Relaxed point defects in Cs2PdS (Cmcm)

Each is one defect in a periodic cell, named by the atoms that it adds and removes. Nearby atoms may have rearranged, and its site needn't be the most stable one. Unless it was free, the lattice is the bulk crystal's, which may come from another functional.

One Cs vacancy (Cs23Pd12S12, charge -1), loosely relaxed in r2SCAN:
47
Lattice="10.4489 0 0 0 0 12.5438 5.2245 -11.4506 0" pbc="T T T"
Cs 12.316 -10.329 1.571
Cs 8.674 -10.233 1.56
S 5.247 -9.827 1.562
Cs 4.118 -6.438 1.565
S 10.813 -5.956 1.562
Cs 1.897 -2.721 1.562
Cs 8.659 -2.63 1.567
S 5.257 -2.064 1.57
Pd 10.589 -7.705 3.141
Pd 10.438 -0.046 3.238
Pd 5.249 -3.74 3.282
Cs 8.529 -5.128 4.36
Cs 6.987 -8.678 4.531
S 10.376 -9.484 4.719
Cs 13.771 -8.732 4.689
Cs 12.231 -4.974 4.684
Cs 3.335 -1.099 4.697
Cs 7.041 -1.138 4.744
S 10.4 -1.874 4.775
S 5.173 -5.567 4.858
Pd 10.4 -7.622 6.229
Pd 15.633 -11.445 6.291
Pd 5.178 -3.72 6.342
Cs 12.234 -10.254 7.836
Cs 8.529 -10.228 7.834
S 5.172 -9.622 7.836
Cs 3.398 -6.47 7.84
Cs 7.08 -6.468 7.834
S 10.444 -5.873 7.835
Cs 8.59 -2.812 7.839
Cs 1.81 -2.688 7.832
S 5.2 -1.858 7.841
Pd 5.184 -3.718 9.33
Pd 15.631 -11.443 9.385
Pd 10.401 -7.624 9.435
S 5.169 -5.553 10.811
S 10.405 -1.874 10.899
Cs 7.039 -1.137 10.925
S 10.376 -9.479 10.955
Cs 13.772 -8.735 10.986
Cs 12.222 -4.977 10.986
Cs 3.338 -1.102 10.967
Cs 6.985 -8.68 11.13
Cs 8.531 -5.131 11.326
Pd 5.245 -3.734 12.393
Pd 10.442 -0.046 12.432
Pd 10.596 -7.705 12.534

One S vacancy (Cs24Pd12S11, charge -2), relaxed in r2SCAN:
47
Lattice="10.4489 0 0 0 0 12.5438 5.2245 -11.4506 0" pbc="T T T"
Pd 10.445 -7.641 0.002
Cs 12.017 -10.328 1.542
Cs 1.704 -2.711 1.547
Cs 8.538 -2.708 1.499
Cs 8.213 -10.362 1.562
Cs 3.407 -6.461 1.591
Cs 7.083 -6.224 1.603
S 10.504 -5.846 1.581
S 5.092 -2.049 1.626
Pd 10.278 -0.198 2.724
Pd 10.453 -7.64 3.146
Pd 5.194 -3.795 3.255
Cs 14.032 -9.088 4.531
S 10.495 -9.474 4.683
Cs 12.355 -4.974 4.709
Cs 8.706 -4.89 4.725
Cs 6.995 -1.172 4.671
Cs 3.346 -1.067 4.692
Cs 7.189 -8.63 4.849
S 5.285 -5.645 4.785
S 10.421 -1.614 4.786
Pd 10.495 -7.638 6.211
Pd 5.242 -3.8 6.315
Pd 5.302 -11.406 6.489
Cs 12.322 -10.248 7.809
Cs 3.443 -6.602 7.841
S 10.516 -5.859 7.799
Cs 1.872 -2.736 7.813
Cs 8.685 -2.598 7.834
S 5.236 -1.932 7.821
Cs 8.655 -10.314 7.892
Cs 7.08 -6.384 7.873
S 5.276 -9.583 8.033
Pd 10.459 -7.634 9.405
Pd 5.248 -3.781 9.351
Pd 0.036 -0.025 9.504
S 10.466 -2.024 10.797
S 5.252 -5.56 10.946
S 10.418 -9.443 10.97
Cs 7.074 -8.663 10.979
Cs 8.69 -4.977 10.957
Cs 12.319 -5.008 10.953
Cs 3.332 -1.119 10.997
Cs 7.055 -1.138 10.96
Cs 13.915 -8.909 11.109
Pd 5.158 -3.753 12.505
Pd 10.281 -0.198 12.529

One S vacancy (Cs24Pd12S11, charge -1, atomic moments summing to 0.2 μB), loosely relaxed in r2SCAN:
47
Lattice="10.4489 0 0 0 0 12.5438 5.2245 -11.4506 0" pbc="T T T"
Pd 10.437 -7.636 0.007
Pd 10.305 -0.208 0.005
Cs 11.988 -10.34 1.534
Cs 1.707 -2.707 1.546
Cs 8.514 -2.679 1.504
Cs 8.172 -10.323 1.582
Cs 3.445 -6.467 1.559
Cs 7.084 -6.234 1.579
S 10.497 -5.845 1.587
S 5.095 -2.063 1.62
Pd 10.29 -0.243 2.736
Pd 10.465 -7.639 3.151
Pd 5.178 -3.808 3.248
Cs 14.068 -9.082 4.482
S 10.515 -9.472 4.691
Cs 12.363 -4.996 4.71
Cs 8.722 -4.867 4.715
Cs 7.022 -1.17 4.661
Cs 3.346 -1.107 4.683
Cs 7.182 -8.652 4.819
S 5.297 -5.637 4.792
S 10.425 -1.595 4.812
Pd 10.49 -7.635 6.218
Pd 5.242 -3.793 6.314
Pd 5.281 -11.374 6.498
Cs 12.334 -10.25 7.801
Cs 3.429 -6.582 7.826
S 10.489 -5.853 7.802
Cs 1.853 -2.693 7.817
Cs 8.659 -2.617 7.817
S 5.237 -1.939 7.829
Cs 8.651 -10.327 7.891
Cs 7.072 -6.395 7.888
S 5.292 -9.559 8.043
Pd 10.465 -7.635 9.401
Pd 5.23 -3.783 9.358
Pd 0.047 -0.012 9.504
S 10.451 -1.997 10.816
S 5.254 -5.574 10.94
Cs 12.33 -5.007 10.938
S 10.428 -9.433 10.972
Cs 7.057 -8.686 11.02
Cs 8.681 -4.968 10.954
Cs 3.348 -1.146 11.014
Cs 7.064 -1.138 10.951
Cs 13.913 -8.918 11.119
Pd 5.168 -3.765 12.5

One interstitial Cs atom (Cs25Pd12S12, charge +1), relaxed in r2SCAN:
49
Lattice="10.4489 0 0 0 0 12.5438 5.2245 -11.4506 0" pbc="T T T"
Cs 12.622 -11.252 1.266
Cs 3.418 -4.884 1.385
S 5.347 -9.885 1.539
S 10.135 -6.031 1.48
Cs 8.939 -10.208 1.571
Cs 6.735 -6.609 1.589
Cs 1.54 -1.944 1.59
Cs 8.574 -3.117 1.66
S 5.271 -2.184 1.691
Cs 12.78 -7.985 1.883
Pd 10.127 -7.559 3.345
Pd 15.537 -11.398 3.369
Pd 5.36 -3.796 3.477
S 10.493 -9.485 4.743
Cs 7.088 -8.825 4.691
Cs 12.159 -4.951 4.749
Cs 3.408 -1.163 4.745
S 5.139 -5.741 4.849
Cs 8.501 -5.032 4.826
S 10.386 -1.861 4.809
Cs 7.035 -1.118 4.803
Cs 13.969 -8.859 5.053
Pd 10.452 -7.644 6.266
Pd 5.17 -3.858 6.347
Pd 0.022 -0.023 6.348
Cs 8.622 -10.316 7.827
S 10.411 -5.841 7.817
Cs 8.655 -2.759 7.765
Cs 1.823 -2.661 7.826
S 5.22 -1.992 7.801
Cs 12.245 -10.288 7.858
S 5.254 -9.638 7.89
Cs 6.993 -6.552 7.884
Cs 3.376 -6.456 7.865
Pd 10.435 -7.667 9.345
Pd 5.179 -3.79 9.379
Pd 10.45 -0.031 9.37
Cs 7.079 -1.196 10.604
Cs 12.092 -4.994 10.813
S 10.511 -9.546 10.854
Cs 13.904 -8.749 10.901
S 5.165 -5.601 10.933
S 10.399 -1.919 10.854
Cs 3.405 -1.146 10.929
Cs 7.093 -8.824 11.008
Cs 8.526 -4.999 10.971
Pd 5.515 -3.552 12.25
Pd 10.358 -7.687 12.305
Pd 10.393 -0.002 12.273

One interstitial Pd atom (Cs24Pd13S12, charge -2), loosely relaxed in r2SCAN:
49
Lattice="10.4489 0 0 0 0 12.5438 5.2245 -11.4506 0" pbc="T T T"
Pd 10.42 -7.658 0.007
Pd 10.461 -0.062 0.036
Pd 5.271 -2.843 0.765
Cs 8.654 -10.346 1.507
Cs 12.273 -10.281 1.573
S 5.245 -9.684 1.589
Cs 3.401 -6.458 1.62
Cs 6.962 -6.361 1.63
S 10.415 -5.891 1.604
Cs 1.965 -2.653 1.605
Cs 8.595 -2.646 1.603
S 5.289 -1.42 2.555
Pd 0.037 -0.063 3.132
Pd 10.445 -7.652 3.221
Pd 5.236 -3.636 3.518
Cs 7.095 -8.862 4.563
Cs 13.897 -8.886 4.633
S 10.486 -1.949 4.625
S 5.204 -5.716 4.682
Cs 12.27 -4.951 4.653
Cs 8.599 -4.918 4.683
S 10.479 -9.365 4.871
Cs 3.37 -1.015 5.024
Cs 7.165 -1.033 5.04
Pd 10.484 -0.137 6.177
Pd 5.224 -3.862 6.288
Pd 10.436 -7.588 6.404
Cs 3.297 -6.677 7.545
Cs 7.098 -6.721 7.528
S 5.232 -9.818 7.719
Cs 1.847 -2.797 7.876
Cs 8.621 -2.778 7.929
S 5.245 -2.001 7.893
Cs 8.623 -10.32 7.995
Cs 12.267 -10.285 7.961
S 10.419 -5.771 7.952
Pd 5.231 -4.082 9.057
Pd 10.425 -7.658 9.445
Pd 10.45 -0.081 9.369
S 5.218 -6.301 10.005
Cs 3.461 -1.38 10.929
S 10.444 -9.483 10.992
Cs 7.029 -8.856 11.034
Cs 13.861 -8.859 11.018
Cs 8.453 -5.076 10.97
Cs 12.269 -5.072 10.979
S 10.453 -1.837 10.989
Cs 7.023 -1.262 10.974
Pd 5.1 -4.901 11.807

One interstitial Pd atom (Cs24Pd13S12, charge -4), loosely relaxed in r2SCAN:
49
Lattice="10.4489 0 0 0 0 12.5438 5.2245 -11.4506 0" pbc="T T T"
Cs 2.091 -2.785 1.312
Pd 5.236 -9.108 1.354
Cs 8.877 -2.652 1.402
Cs 9.311 -10.256 1.504
Cs 3.365 -6.222 1.482
Cs 6.953 -6.195 1.528
S 10.414 -5.814 1.514
Cs 12.945 -10.389 1.606
S 5.435 -2.176 1.588
S 6.229 -11.243 1.718
Pd 10.453 -7.576 3.122
Pd 5.222 -3.752 3.359
Pd 10.542 -0.698 3.616
Cs 6.888 -8.881 4.357
Cs 12.118 -4.843 4.636
Cs 3.26 -1.113 4.58
S 10.397 -9.4 4.692
Cs 13.772 -8.605 4.661
Cs 8.484 -5 4.699
Cs 6.952 -1.102 4.68
S 5.059 -5.589 4.881
S 10.105 -2.137 5.333
Pd 10.384 -7.587 6.225
Pd 5.081 -3.701 6.35
Pd 10.246 -0.035 6.484
Cs 8.502 -10.223 7.678
Cs 12.205 -10.29 7.833
Cs 6.933 -6.559 7.776
Cs 3.308 -6.473 7.799
S 10.366 -5.786 7.784
S 4.996 -1.781 7.804
S 5.109 -9.572 7.888
Cs 1.671 -2.765 7.899
Cs 8.325 -2.782 7.998
Pd 10.361 -7.602 9.318
Pd 5.051 -3.654 9.3
Pd 10.233 -0.007 9.375
S 5.162 -5.528 10.749
S 10.264 -2.072 10.684
S 10.305 -9.387 10.874
Cs 12.182 -5.007 10.858
Cs 3.046 -0.831 10.891
Cs 6.863 -8.659 11.027
Cs 13.725 -8.604 10.961
Cs 8.565 -5.029 10.969
Cs 6.834 -1.066 11.009
Pd 10.385 -0.057 12.147
Pd 5.204 -3.666 12.269
Pd 10.447 -7.581 12.46

One interstitial Pd atom (Cs24Pd13S12, charge -1, atomic moments summing to 0.7 μB), relaxed in r2SCAN:
49
Lattice="10.4489 0 0 0 0 12.5438 5.2245 -11.4506 0" pbc="T T T"
Pd 10.43 -7.667 -0.001
Pd 10.457 -0.056 0.036
Pd 5.252 -2.82 0.723
Cs 8.656 -10.338 1.523
Cs 12.272 -10.279 1.581
S 5.245 -9.674 1.587
Cs 3.377 -6.473 1.638
Cs 6.99 -6.406 1.641
S 10.419 -5.893 1.591
Cs 1.914 -2.644 1.607
Cs 8.607 -2.638 1.608
S 5.285 -1.464 2.543
Pd 0.031 -0.057 3.129
Pd 10.447 -7.648 3.216
Pd 5.242 -3.662 3.478
Cs 7.088 -8.879 4.582
Cs 13.895 -8.893 4.642
S 10.479 -1.938 4.63
S 5.211 -5.689 4.707
Cs 12.26 -4.951 4.67
Cs 8.621 -4.932 4.686
S 10.477 -9.375 4.852
Cs 3.344 -1.012 5.017
Cs 7.181 -1.021 5.038
Pd 10.477 -0.128 6.191
Pd 5.227 -3.866 6.289
Pd 10.439 -7.6 6.388
Cs 7.123 -6.722 7.54
Cs 3.282 -6.694 7.551
S 5.225 -9.806 7.732
S 10.427 -5.783 7.942
Cs 1.826 -2.783 7.878
Cs 8.633 -2.777 7.918
S 5.237 -2.034 7.868
Cs 8.617 -10.3 7.975
Cs 12.259 -10.278 7.952
Pd 5.224 -4.06 9.099
Pd 10.43 -7.662 9.444
Pd 10.447 -0.08 9.371
S 5.219 -6.26 10.025
Cs 3.432 -1.323 10.921
S 10.444 -9.496 10.987
Cs 7.029 -8.859 11.031
Cs 13.864 -8.868 11.011
Cs 8.512 -5.086 10.971
Cs 12.267 -5.081 10.969
S 10.452 -1.837 10.994
Cs 7.047 -1.245 10.956
Pd 5.129 -4.915 11.851

One interstitial Pd atom (Cs24Pd13S12, charge -3, atomic moments summing to 0.2 μB), loosely relaxed in r2SCAN:
49
Lattice="10.4489 0 0 0 0 12.5438 5.2245 -11.4506 0" pbc="T T T"
Pd 5.227 -9.102 1.351
Cs 2.086 -2.782 1.378
Cs 8.85 -2.67 1.431
Cs 9.303 -10.248 1.489
Cs 3.352 -6.217 1.477
Cs 6.943 -6.205 1.535
S 10.399 -5.841 1.511
Cs 12.922 -10.38 1.598
S 5.424 -2.168 1.568
S 6.206 -11.216 1.727
Pd 10.455 -7.573 3.137
Pd 5.214 -3.743 3.341
Pd 10.52 -0.66 3.622
Cs 6.917 -8.893 4.354
Cs 12.127 -4.864 4.638
Cs 3.25 -1.115 4.619
S 10.422 -9.401 4.692
Cs 13.8 -8.616 4.662
Cs 8.488 -4.992 4.696
Cs 6.941 -1.108 4.681
S 5.064 -5.573 4.873
S 10.113 -2.128 5.324
Pd 10.382 -7.581 6.219
Pd 5.072 -3.691 6.334
Pd 10.248 -0.019 6.477
Cs 8.495 -10.21 7.714
Cs 12.198 -10.279 7.818
Cs 3.277 -6.463 7.797
Cs 6.916 -6.549 7.774
S 10.338 -5.787 7.783
S 4.998 -1.778 7.792
S 5.108 -9.553 7.887
Cs 1.667 -2.74 7.892
Cs 8.31 -2.792 7.971
Pd 10.357 -7.594 9.325
Pd 5.047 -3.649 9.288
Pd 15.484 -11.441 9.37
S 5.124 -5.519 10.744
S 10.251 -2.041 10.671
S 10.335 -9.402 10.863
Cs 12.157 -4.983 10.88
Cs 3.132 -0.92 10.898
Cs 13.752 -8.614 10.953
Cs 8.533 -5.016 10.958
Cs 6.883 -1.057 10.995
Cs 6.891 -8.705 11.053
Pd 10.454 -0.14 12.165
Pd 5.218 -3.686 12.28
Pd 10.439 -7.583 12.431

One interstitial S atom (Cs24Pd12S13, charge -2), relaxed in r2SCAN:
49
Lattice="10.4489 0 0 0 0 12.5438 5.2245 -11.4506 0" pbc="T T T"
S 3.777 -4.206 1.143
Cs 12.355 -10.358 1.531
Cs 8.742 -10.188 1.553
S 5.257 -9.809 1.63
S 10.036 -6.048 1.594
Cs 8.371 -2.748 1.623
Cs 13.317 -7.047 1.684
Cs 6.571 -6.427 1.706
Cs 1.526 -2.16 1.727
S 5.376 -1.441 2.122
Pd 10.318 -7.667 3.333
Pd 5.292 -3.601 3.327
Pd 15.588 -11.4 3.401
Cs 12.489 -4.786 4.395
Cs 7.106 -8.855 4.602
Cs 8.733 -4.92 4.658
Cs 13.912 -8.801 4.84
S 5.331 -5.606 4.771
Cs 3.507 -1.062 4.827
S 10.508 -9.398 4.932
S 10.476 -1.886 4.869
Cs 7.141 -0.992 4.883
Pd 5.341 -3.702 6.22
Pd 0.085 -0.01 6.338
Pd 10.58 -7.545 6.391
Cs 7.334 -6.721 7.49
Cs 3.484 -6.404 7.646
S 5.303 -9.636 7.827
S 5.329 -1.876 7.848
Cs 12.34 -10.24 7.901
Cs 8.697 -2.786 7.85
Cs 1.947 -2.702 7.935
Cs 8.682 -10.394 8.01
S 10.588 -5.758 7.96
Pd 5.491 -3.878 9.086
Pd 5.259 -11.439 9.385
Pd 10.538 -7.648 9.431
S 5.684 -6.043 10.005
S 10.587 -9.531 10.934
Cs 13.993 -8.614 10.872
S 10.495 -1.811 10.914
Cs 7.193 -1.103 10.908
Cs 7.155 -8.828 11.019
Cs 8.583 -5.008 11.036
Cs 12.142 -4.994 11.131
Cs 3.688 -1.691 11.37
Pd 4.889 -5.075 11.854
Pd 15.606 -11.394 12.4
Pd 10.345 -7.693 12.437

One interstitial S atom (Cs24Pd12S13, charge -1, atomic moments summing to 0.8 μB), loosely relaxed in r2SCAN:
49
Lattice="10.4489 0 0 0 0 12.5438 5.2245 -11.4506 0" pbc="T T T"
S 4.027 -4.195 1.244
Cs 12.307 -10.387 1.521
Cs 8.674 -10.174 1.573
S 5.233 -9.791 1.627
Cs 13.354 -7.047 1.642
S 10.118 -5.942 1.571
Cs 8.291 -2.775 1.574
Cs 6.687 -6.522 1.707
Cs 1.496 -2.349 1.695
S 5.305 -1.434 2.205
Pd 15.578 -11.436 3.345
Pd 10.35 -7.618 3.264
Pd 5.18 -3.619 3.324
Cs 12.42 -4.845 4.447
Cs 7.083 -8.877 4.641
Cs 8.729 -4.933 4.656
Cs 13.91 -8.822 4.774
S 5.319 -5.574 4.765
S 10.453 -1.89 4.834
S 10.491 -9.337 4.875
Cs 3.415 -1.008 4.876
Cs 7.144 -0.963 4.872
Pd 5.38 -3.699 6.203
Pd 0.064 -0.027 6.324
Pd 10.553 -7.541 6.393
Cs 7.323 -6.688 7.525
Cs 3.447 -6.455 7.607
S 5.3 -9.662 7.824
Cs 8.725 -2.764 7.834
S 5.344 -1.892 7.807
Cs 12.329 -10.228 7.908
Cs 1.952 -2.705 7.938
Cs 8.681 -10.371 8.031
S 10.59 -5.782 7.992
Pd 5.437 -3.866 9.071
Pd 0.046 -0.008 9.393
Pd 10.55 -7.663 9.477
S 5.572 -6 10.019
Cs 13.967 -8.69 10.86
S 10.518 -1.825 10.931
Cs 7.193 -1.156 10.873
S 10.551 -9.543 10.988
Cs 7.157 -8.822 11.038
Cs 8.643 -5.035 10.969
Cs 12.253 -4.999 11.14
Cs 3.647 -1.565 11.361
Pd 5.091 -4.85 11.884
Pd 15.613 -11.425 12.438
Pd 10.371 -7.682 12.486

Cs in place of one Pd atom (Cs25Pd11S12, charge +1), loosely relaxed in r2SCAN:
48
Lattice="10.4489 0 0 0 0 12.5438 5.2245 -11.4506 0" pbc="T T T"
Pd 10.413 -7.651 0.041
Cs 9.958 -0.003 0.009
S 5.18 -1.955 1.502
Cs 8.573 -10.247 1.607
Cs 7.078 -6.469 1.607
Cs 3.423 -6.43 1.583
S 10.472 -5.82 1.577
Cs 1.838 -2.775 1.612
Cs 12.162 -10.121 1.676
Cs 8.423 -2.927 1.721
S 5.282 -9.25 2.093
Pd 10.427 -7.631 3.14
Pd 5.212 -3.749 3.096
Pd 5.235 -11.338 3.304
S 10.43 -9.491 4.659
S 5.234 -5.494 4.711
Cs 12.268 -5.019 4.683
S 10.428 -1.796 4.66
Cs 3.382 -1.113 4.689
Cs 7.045 -1.107 4.702
Cs 13.832 -8.713 4.838
Cs 8.649 -5.067 4.779
Cs 7.075 -8.702 4.873
Pd 10.469 -7.69 6.222
Pd 15.663 -11.449 6.273
Pd 5.238 -3.759 6.315
Cs 1.856 -2.745 7.676
Cs 8.617 -2.736 7.708
Cs 12.275 -10.341 7.829
Cs 3.424 -6.392 7.77
S 10.47 -5.953 7.826
Cs 8.611 -10.335 7.858
S 5.207 -9.654 7.888
Cs 7.045 -6.421 7.862
S 5.23 -1.962 7.882
Pd 10.46 -0.112 9.245
Pd 10.428 -7.701 9.438
Pd 5.21 -3.816 9.405
S 10.492 -2.2 10.454
Cs 13.612 -8.536 10.832
Cs 7.028 -8.672 10.927
Cs 12.285 -4.982 10.948
Cs 6.944 -1.322 10.866
Cs 3.351 -1.21 10.927
S 10.359 -9.486 11.038
S 5.222 -5.627 10.968
Cs 8.642 -5.022 10.96
Pd 5.2 -3.8 12.511

Cs in place of one Pd atom (Cs25Pd11S12, charge -1), loosely relaxed in r2SCAN:
48
Lattice="10.4489 0 0 0 0 12.5438 5.2245 -11.4506 0" pbc="T T T"
Cs 15.648 -11.445 0.001
Pd 10.372 -7.646 0.046
S 5.418 -2.012 1.539
Cs 8.692 -10.237 1.599
Cs 3.449 -6.498 1.556
Cs 7.084 -6.459 1.582
S 10.486 -5.856 1.626
Cs 12.329 -10.215 1.7
Cs 8.739 -2.847 1.703
Cs 2.17 -2.916 1.751
S 5.324 -9.249 2.197
Pd 10.471 -7.683 3.172
Pd 5.287 -3.791 3.151
Pd 5.276 -11.346 3.39
Cs 7.021 -1.146 4.641
S 10.472 -9.505 4.728
S 5.225 -5.571 4.731
Cs 8.644 -5.082 4.711
Cs 12.238 -5.079 4.716
S 10.398 -1.854 4.707
Cs 3.34 -1.051 4.725
Cs 7.116 -8.701 4.903
Cs 13.864 -8.698 4.877
Pd 10.463 -7.692 6.278
Pd 5.168 -3.753 6.261
Pd 10.426 0 6.271
Cs 8.511 -2.752 7.649
Cs 1.763 -2.739 7.665
Cs 12.273 -10.409 7.804
S 5.221 -9.597 7.836
Cs 3.399 -6.352 7.822
Cs 6.988 -6.372 7.833
S 10.408 -5.868 7.804
S 5.152 -1.963 7.835
Cs 8.6 -10.315 7.907
Pd 10.358 -0.108 9.154
Pd 10.325 -7.654 9.376
Pd 5.15 -3.766 9.411
S 10.302 -2.199 10.357
Cs 6.873 -8.606 10.841
Cs 13.441 -8.539 10.762
S 5.125 -5.613 10.934
Cs 3.287 -1.232 10.862
Cs 6.941 -1.195 10.945
S 10.193 -9.427 10.993
Cs 8.51 -4.987 10.976
Cs 12.167 -4.97 10.969
Pd 5.248 -3.799 12.49

Cs in place of one S atom (Cs25Pd12S11, charge +1), relaxed in r2SCAN:
48
Lattice="10.4489 0 0 0 0 12.5438 5.2245 -11.4506 0" pbc="T T T"
Pd 10.436 -7.654 0.005
Pd 10.529 -0.52 0.309
Cs 5.151 -9.166 1.341
Cs 7.154 -6.191 1.548
S 10.456 -5.833 1.538
S 5.273 -1.963 1.533
Cs 8.664 -10.393 1.561
Cs 12.146 -10.357 1.583
Cs 3.341 -6.101 1.551
Cs 1.907 -2.765 1.634
Cs 8.626 -2.755 1.657
Pd 10.429 -7.652 3.083
Pd 5.251 -3.751 3.113
Pd 10.516 -0.334 3.108
S 5.209 -5.667 4.568
S 10.421 -9.46 4.654
Cs 12.228 -4.966 4.747
Cs 3.376 -1.171 4.693
Cs 7.081 -1.158 4.691
Cs 7.08 -8.759 4.77
Cs 13.754 -8.72 4.807
Cs 8.634 -4.988 4.769
S 10.434 -1.957 4.98
Pd 5.237 -3.812 6.107
Pd 5.226 -11.39 6.223
Pd 10.449 -7.69 6.263
S 5.217 -9.497 7.708
Cs 8.626 -10.394 7.791
Cs 12.261 -10.412 7.797
Cs 7.028 -6.351 7.801
Cs 3.439 -6.303 7.786
Cs 1.826 -2.657 7.841
S 5.24 -2.143 7.805
S 10.458 -5.93 7.867
Cs 8.639 -2.67 7.855
Pd 5.22 -11.314 9.243
Pd 10.438 -7.687 9.454
Pd 5.227 -3.803 9.509
Cs 7.132 -8.711 10.723
Cs 13.683 -8.651 10.687
S 10.456 -1.695 10.727
Cs 8.621 -4.888 10.931
Cs 12.239 -4.881 10.928
S 10.418 -9.498 11.023
S 5.209 -5.669 11.034
Cs 3.408 -1.159 10.975
Cs 7.081 -1.134 11.005
Pd 5.252 -3.767 12.509

Cs in place of one S atom (Cs25Pd12S11, charge -1), loosely relaxed in r2SCAN:
48
Lattice="10.4489 0 0 0 0 12.5438 5.2245 -11.4506 0" pbc="T T T"
Pd 10.48 -7.637 0.041
Cs 8.673 -10.293 1.497
Cs 3.417 -6.124 1.546
S 10.485 -5.757 1.535
Cs 8.7 -2.451 1.497
S 5.228 -1.991 1.524
Cs 12.256 -10.368 1.58
Cs 5.211 -9.263 1.558
Cs 7.112 -6.124 1.597
Cs 1.763 -2.466 1.608
Pd 10.436 -7.626 3.034
Pd 5.242 -3.696 3.192
Pd 10.196 -0.068 3.656
S 10.361 -9.474 4.557
S 5.248 -5.55 4.716
Cs 8.683 -5.005 4.707
Cs 12.287 -5.015 4.724
Cs 7.113 -1.168 4.721
Cs 3.347 -1.128 4.722
Cs 6.988 -8.759 4.834
Cs 13.731 -8.663 4.826
S 10.522 -2.139 5.036
Pd 10.413 -7.738 6.187
Pd 5.229 -3.771 6.3
Pd 10.482 -0.095 6.404
Cs 8.605 -10.372 7.83
Cs 12.286 -10.362 7.807
S 5.215 -9.607 7.821
Cs 3.43 -6.431 7.846
Cs 7.055 -6.411 7.806
S 10.475 -6.015 7.816
Cs 1.859 -2.798 7.837
Cs 8.608 -2.797 7.803
S 5.234 -1.929 7.832
Pd 10.409 -0.088 9.236
Pd 5.225 -3.782 9.349
Pd 10.472 -7.729 9.449
S 10.394 -2.137 10.571
Cs 7.074 -8.715 10.789
Cs 13.834 -8.736 10.846
S 5.218 -5.584 10.908
Cs 3.318 -1.154 10.937
Cs 7.094 -1.14 10.896
Cs 8.637 -5.042 10.95
Cs 12.249 -4.962 10.954
S 10.456 -9.484 11.058
Pd 0.141 -0.121 12.013
Pd 5.238 -3.724 12.425

Cs in place of one S atom (Cs25Pd12S11, charge -3), loosely relaxed in r2SCAN:
48
Lattice="10.4489 0 0 0 0 12.5438 5.2245 -11.4506 0" pbc="T T T"
Pd 10.509 -7.656 0.037
Cs 12.214 -10.444 1.492
Cs 7.164 -6.026 1.506
S 10.569 -5.743 1.52
Cs 1.737 -2.419 1.521
Cs 8.628 -10.311 1.56
Cs 5.238 -9.139 1.6
Cs 3.548 -5.978 1.575
Cs 8.718 -2.418 1.557
S 5.196 -2.111 1.585
Pd 10.527 -7.648 2.996
Pd 5.249 -3.721 3.357
Pd 0.043 -0.041 3.66
S 10.442 -9.477 4.553
Cs 8.663 -5.095 4.686
Cs 12.275 -5.01 4.675
Cs 7.093 -1.16 4.72
Cs 3.3 -1.122 4.681
Cs 13.792 -8.682 4.801
S 5.254 -5.618 4.84
Cs 7.08 -8.684 4.854
S 10.404 -2.193 5.036
Pd 10.483 -7.746 6.193
Pd 5.207 -3.755 6.347
Pd 10.398 -0.136 6.403
Cs 8.594 -10.368 7.814
Cs 12.289 -10.367 7.815
S 5.219 -9.643 7.812
Cs 7.035 -6.443 7.839
S 10.469 -5.996 7.802
Cs 1.823 -2.799 7.818
Cs 8.569 -2.829 7.816
S 5.181 -1.88 7.843
Cs 3.424 -6.436 7.86
Pd 10.403 -0.116 9.239
Pd 5.199 -3.759 9.335
Pd 10.444 -7.73 9.422
S 10.411 -2.162 10.593
Cs 7.055 -8.71 10.827
Cs 13.788 -8.737 10.841
S 5.233 -5.6 10.845
Cs 8.664 -5.052 10.933
Cs 7.059 -1.178 10.89
Cs 3.283 -1.094 10.933
S 10.415 -9.49 11.029
Cs 12.257 -5.015 10.974
Pd 10.36 -0.062 12.008
Pd 5.221 -3.69 12.334

Cs in place of one S atom (Cs25Pd12S11, charge -2, atomic moments summing to 0.2 μB), loosely relaxed in r2SCAN:
48
Lattice="10.4489 0 0 0 0 12.5438 5.2245 -11.4506 0" pbc="T T T"
Pd 10.504 -7.651 0.029
Cs 12.209 -10.421 1.509
Cs 3.475 -5.994 1.546
Cs 7.135 -5.99 1.524
S 10.542 -5.754 1.518
Cs 1.74 -2.414 1.53
Cs 8.648 -10.328 1.569
Cs 5.131 -9.122 1.587
Cs 8.713 -2.431 1.55
S 5.208 -2.123 1.572
Pd 10.531 -7.643 3.009
Pd 5.245 -3.72 3.349
Pd 10.468 -0.066 3.649
S 10.457 -9.478 4.558
Cs 8.669 -5.079 4.683
Cs 12.278 -5.006 4.688
Cs 7.117 -1.154 4.724
Cs 3.309 -1.123 4.693
Cs 7.089 -8.708 4.798
Cs 13.81 -8.712 4.81
S 5.237 -5.605 4.842
S 10.427 -2.184 5.044
Pd 10.47 -7.743 6.192
Pd 5.211 -3.75 6.345
Pd 10.417 -0.132 6.405
Cs 8.583 -10.353 7.817
Cs 12.285 -10.35 7.82
S 5.207 -9.643 7.822
Cs 3.404 -6.458 7.843
Cs 7.046 -6.448 7.828
S 10.463 -6.006 7.811
Cs 1.835 -2.812 7.814
Cs 8.581 -2.826 7.813
S 5.207 -1.88 7.838
Pd 10.423 -0.118 9.243
Pd 5.21 -3.757 9.33
Pd 10.447 -7.731 9.436
S 10.431 -2.164 10.588
S 5.223 -5.601 10.836
Cs 7.056 -8.723 10.868
Cs 13.793 -8.708 10.856
Cs 8.662 -5.045 10.929
Cs 12.261 -5.003 10.944
Cs 7.096 -1.157 10.9
Cs 3.296 -1.109 10.938
S 10.427 -9.496 11.038
Pd 10.37 -0.072 12.013
Pd 5.226 -3.697 12.324
